Relaxed structures: P63mc InN(11-20) on F-43m ZnSe(110)

2 cells of InN(11-20) on 3 of ZnSe(110), with [0001] along [001]; the film is strained by −1.4% and −2.4% in the plane and +1.9% along its normal. The learned potential PET-MAD placed the film on the substrate, for up to three pairs of terminations. DFT then relaxed up to 6 Å on each side of the interface, with the rest of the substrate held and the rest of the film rigid, and the same atoms of each slab alone.

The interface (52 In, 52 N, 30 Se and 30 Zn atoms), relaxed in r2SCAN+rVV10:
164
Lattice="0 5.6447 0 -11.9743 0 0 0 0 56" pbc="T T F"
Se -7.986 4.357 7.061
Se -3.995 4.357 7.061
Se -0.003 4.357 7.061
Zn -9.983 3.236 7.694
Zn -5.992 3.236 7.694
Zn -2 3.236 7.694
Zn -7.982 5.633 9.13
Zn -3.991 5.633 9.13
Zn 0.001 5.633 9.13
Se -9.979 1.408 9.231
Se -5.988 1.408 9.231
Se -1.996 1.408 9.231
Zn -9.977 2.833 11.23
Zn -5.986 2.833 11.23
Zn -1.994 2.833 11.23
Se -7.982 4.252 11.186
Se -3.991 4.252 11.186
Se 0 4.252 11.186
Zn -7.983 0 13.199
Zn -3.991 0 13.199
Zn 0 0 13.199
Se -9.979 1.411 13.199
Se -5.987 1.411 13.199
Se -1.996 1.411 13.199
Zn -9.979 2.822 15.195
Zn -5.987 2.822 15.195
Zn -1.996 2.822 15.195
Se -7.983 4.234 15.195
Se -3.991 4.234 15.195
Se 0 4.234 15.195
Zn -7.983 0 17.191
Zn -3.991 0 17.191
Zn 0 0 17.191
Se -9.979 1.411 17.191
Se -5.987 1.411 17.191
Se -1.996 1.411 17.191
Zn -9.979 2.822 19.186
Zn -5.987 2.822 19.186
Zn -1.996 2.822 19.186
Se -7.983 4.234 19.186
Se -3.991 4.234 19.186
Se 0 4.234 19.186
Se -6.002 1.348 21.065
Se -1.955 1.376 21.127
Zn -3.985 0.002 21.19
Zn -11.91 5.627 21.225
Zn -8.036 5.607 21.242
Se -9.977 1.438 21.255
Zn -5.848 2.986 22.834
Zn -2.021 3.061 22.836
Se -7.981 4.086 23.191
Se -11.875 4.228 23.295
Se -3.952 4.407 23.254
Zn -9.914 2.544 23.469
Se -5.995 1.401 24.645
Se -1.854 1.807 24.949
Zn -7.597 5.238 25.298
Zn -0.845 5.238 25.277
Se -9.54 1.04 25.455
Zn -4.007 1.984 25.746
In -6.819 1.923 27.165
N -6.844 5.368 27.165
N -0.694 5.523 27.19
In -0.608 2.047 27.296
In -10.598 4.954 27.288
N -4.739 2.645 27.385
N -10.723 2.911 27.432
In -4.879 4.723 27.458
N -7.643 2.657 29
In -1.641 4.809 28.971
N -3.702 5.48 29.026
In -3.685 1.986 29.108
In -9.712 2.087 29.053
N -1.687 2.666 29.05
In -7.717 4.809 29.06
N -9.683 5.593 29.114
In -6.704 1.993 30.834
In -0.69 2.016 30.846
N -6.687 5.482 30.828
N -0.747 5.504 30.814
N -10.643 2.705 30.898
N -4.672 2.666 30.876
In -10.676 4.847 30.861
In -4.655 4.812 30.875
In -9.674 2.007 32.651
In -3.687 2.007 32.651
N -7.636 2.675 32.651
N -1.649 2.675 32.651
In -7.648 4.829 32.651
In -1.661 4.829 32.651
N -9.682 5.498 32.651
N -3.695 5.498 32.651
In -6.68 2.007 34.456
In -0.693 2.007 34.456
N -10.629 2.675 34.456
N -4.642 2.675 34.456
In -10.641 4.829 34.456
In -4.654 4.829 34.456
N -6.689 5.498 34.456
N -0.702 5.498 34.456
In -9.674 2.007 36.261
In -3.687 2.007 36.261
N -7.636 2.675 36.26
N -1.649 2.675 36.26
In -7.648 4.829 36.261
In -1.661 4.829 36.261
N -9.682 5.498 36.261
N -3.695 5.498 36.261
In -6.68 2.007 38.065
In -0.693 2.007 38.065
N -10.629 2.675 38.065
N -4.642 2.675 38.065
In -10.641 4.829 38.066
In -4.654 4.829 38.066
N -6.689 5.498 38.066
N -0.702 5.498 38.066
In -9.674 2.007 39.87
In -3.687 2.007 39.87
N -7.636 2.675 39.87
N -1.649 2.675 39.87
In -7.648 4.829 39.87
In -1.661 4.829 39.87
N -9.682 5.498 39.87
N -3.695 5.498 39.87
In -6.68 2.007 41.675
In -0.693 2.007 41.675
N -10.629 2.675 41.675
N -4.642 2.675 41.675
In -10.641 4.829 41.675
In -4.654 4.829 41.675
N -6.689 5.498 41.675
N -0.702 5.498 41.675
In -9.674 2.007 43.479
In -3.687 2.007 43.479
N -7.636 2.675 43.479
N -1.649 2.675 43.479
In -7.648 4.829 43.48
In -1.661 4.829 43.48
N -9.682 5.498 43.48
N -3.695 5.498 43.48
In -6.669 1.997 45.258
In -0.682 1.997 45.258
N -10.62 2.666 45.292
N -4.632 2.666 45.292
In -10.652 4.819 45.257
In -4.665 4.819 45.257
N -6.701 5.488 45.291
N -0.714 5.488 45.291
In -9.65 2.003 47.12
In -3.663 2.003 47.12
N -7.629 2.676 47.077
N -1.642 2.676 47.077
In -7.672 4.825 47.119
In -1.685 4.825 47.119
N -9.694 5.498 47.077
N -3.707 5.498 47.077
In -6.489 1.86 48.68
In -0.501 1.86 48.68
In -10.834 4.684 48.681
In -4.847 4.684 48.681
N -10.573 2.66 48.933
N -4.585 2.66 48.933
N -6.75 5.481 48.934
N -0.763 5.481 48.934

The strained slab of P63mc InN(11-20) alone (52 In and 52 N atoms), relaxed in r2SCAN+rVV10:
104
Lattice="0 5.6447 0 -11.9743 0 0 0 0 35.84" pbc="T T F"
N -10.552 2.673 7.053
N -4.565 2.673 7.053
N -6.719 5.495 7.053
N -0.732 5.495 7.053
In -6.481 1.888 7.278
In -0.493 1.888 7.278
In -10.791 4.711 7.279
In -4.804 4.711 7.279
In -9.63 2.025 8.867
In -3.643 2.024 8.867
N -7.607 2.698 8.905
N -1.62 2.698 8.905
In -7.641 4.847 8.868
In -1.654 4.847 8.868
N -9.664 5.52 8.906
N -3.677 5.52 8.906
In -6.646 2.021 10.719
In -0.658 2.021 10.719
N -10.595 2.689 10.7
N -4.607 2.689 10.7
In -10.625 4.843 10.719
In -4.638 4.843 10.719
N -6.676 5.511 10.7
N -0.689 5.511 10.7
In -9.649 2.03 12.506
In -3.662 2.03 12.506
N -7.611 2.698 12.506
N -1.624 2.698 12.506
In -7.623 4.852 12.507
In -1.636 4.852 12.507
N -9.658 5.52 12.506
N -3.67 5.52 12.506
In -6.655 2.03 14.311
In -0.668 2.03 14.311
N -10.604 2.698 14.311
N -4.617 2.698 14.311
In -10.617 4.852 14.311
In -4.629 4.852 14.311
N -6.664 5.52 14.311
N -0.677 5.52 14.311
In -9.649 2.03 16.116
In -3.662 2.03 16.116
N -7.611 2.698 16.116
N -1.624 2.698 16.116
In -7.623 4.852 16.116
In -1.636 4.852 16.116
N -9.658 5.52 16.116
N -3.67 5.52 16.116
In -6.655 2.03 17.92
In -0.668 2.03 17.92
N -10.604 2.698 17.92
N -4.617 2.698 17.92
In -10.617 4.852 17.921
In -4.629 4.852 17.921
N -6.664 5.52 17.921
N -0.677 5.52 17.921
In -9.649 2.03 19.725
In -3.662 2.03 19.725
N -7.611 2.698 19.725
N -1.624 2.698 19.725
In -7.623 4.852 19.725
In -1.636 4.852 19.725
N -9.658 5.52 19.725
N -3.67 5.52 19.725
In -6.655 2.03 21.53
In -0.668 2.03 21.53
N -10.604 2.698 21.529
N -4.617 2.698 21.529
In -10.617 4.852 21.53
In -4.629 4.852 21.53
N -6.664 5.52 21.53
N -0.677 5.52 21.53
In -9.649 2.03 23.334
In -3.662 2.03 23.334
N -7.611 2.698 23.334
N -1.624 2.698 23.334
In -7.623 4.852 23.335
In -1.636 4.852 23.335
N -9.658 5.52 23.335
N -3.67 5.52 23.335
In -6.644 2.019 25.113
In -0.657 2.019 25.113
N -10.595 2.689 25.147
N -4.607 2.689 25.147
In -10.627 4.842 25.113
In -4.64 4.842 25.113
N -6.676 5.511 25.146
N -0.689 5.511 25.146
N -7.604 2.698 26.932
N -1.617 2.698 26.932
N -9.669 5.521 26.932
N -3.682 5.521 26.932
In -9.625 2.026 26.975
In -3.638 2.026 26.975
In -7.647 4.848 26.974
In -1.66 4.848 26.974
In -6.464 1.883 28.535
In -0.477 1.883 28.535
In -10.809 4.707 28.536
In -4.822 4.707 28.536
N -10.548 2.682 28.788
N -4.561 2.682 28.788
N -6.725 5.503 28.789
N -0.738 5.503 28.789
